Relaxed surfaces of Ba7Al13 (P-3m1)

Miller indices refer to the conventional cell with roughly a = 6.1 Å, c = 17.3 Å. A slab's termination, or an adsorbate's site, needn't be the most stable one. Unless it was free, the lattice is the bulk crystal's, which may come from another functional.

A (0001) slab (26 Al and 14 Ba atoms), relaxed in r2SCAN:
40
Lattice="6.0394 0 0 0 10.4605 0 0 0 33.0741" pbc="T T F"
Ba 0 10.453 8.631
Ba 0 3.705 9.528
Al 3.02 1.671 9.557
Al 0 7.053 9.67
Ba 3.02 8.472 9.67
Al 1.486 0.874 11.628
Al 4.553 0.874 11.628
Al 3.02 3.531 11.565
Al 1.527 6.064 11.662
Al 4.513 6.064 11.662
Al 0 8.764 11.702
Ba 0 3.497 13.461
Ba 3.02 8.716 13.458
Al 3.02 1.74 13.834
Al 0 6.98 13.926
Ba 0 0.01 14.714
Ba 3.02 5.212 14.682
Al 1.51 2.615 16.537
Al 4.53 2.615 16.537
Al 0 5.238 16.547
Al 1.51 7.845 16.537
Al 4.53 7.845 16.537
Al 3.02 10.452 16.527
Ba 0 0.018 18.393
Ba 3.02 5.22 18.36
Al 3.02 8.71 19.148
Al 0 3.491 19.24
Ba 3.02 1.733 19.613
Ba 0 6.975 19.616
Al 1.533 4.356 21.446
Al 4.506 4.356 21.446
Al 3.02 6.926 21.372
Al 1.493 9.627 21.412
Al 4.546 9.627 21.412
Al 0 1.699 21.509
Ba 0 7.219 23.404
Al 3.02 8.637 23.404
Ba 3.02 1.525 23.547
Al 0 3.559 23.517
Ba 3.02 5.238 24.443

A (0001) slab (13 Al and 7 Ba atoms), relaxed in r2SCAN with the first 8 atoms held:
20
Lattice="6.0394 0 0 -3.0197 5.2303 0 0 0 31.3624" pbc="T T F"
Ba 0 3.487 13.462
Al 3.02 1.743 13.881
Ba 0 0 14.687
Al 3.02 0 16.537
Al -1.51 2.615 16.537
Al 1.51 2.615 16.537
Ba 0 0 18.387
Al 0 3.487 19.193
Ba 0 0 8.465
Al 3.02 1.743 9.539
Ba 0 3.487 9.804
Al 1.476 0.852 11.614
Al 4.564 0.852 11.614
Al 3.02 3.526 11.614
Ba 3.02 1.743 19.635
Al 0 1.7 21.45
Al -1.548 4.38 21.45
Al 1.548 4.38 21.45
Al 0 3.487 23.439
Ba 3.02 1.743 23.652
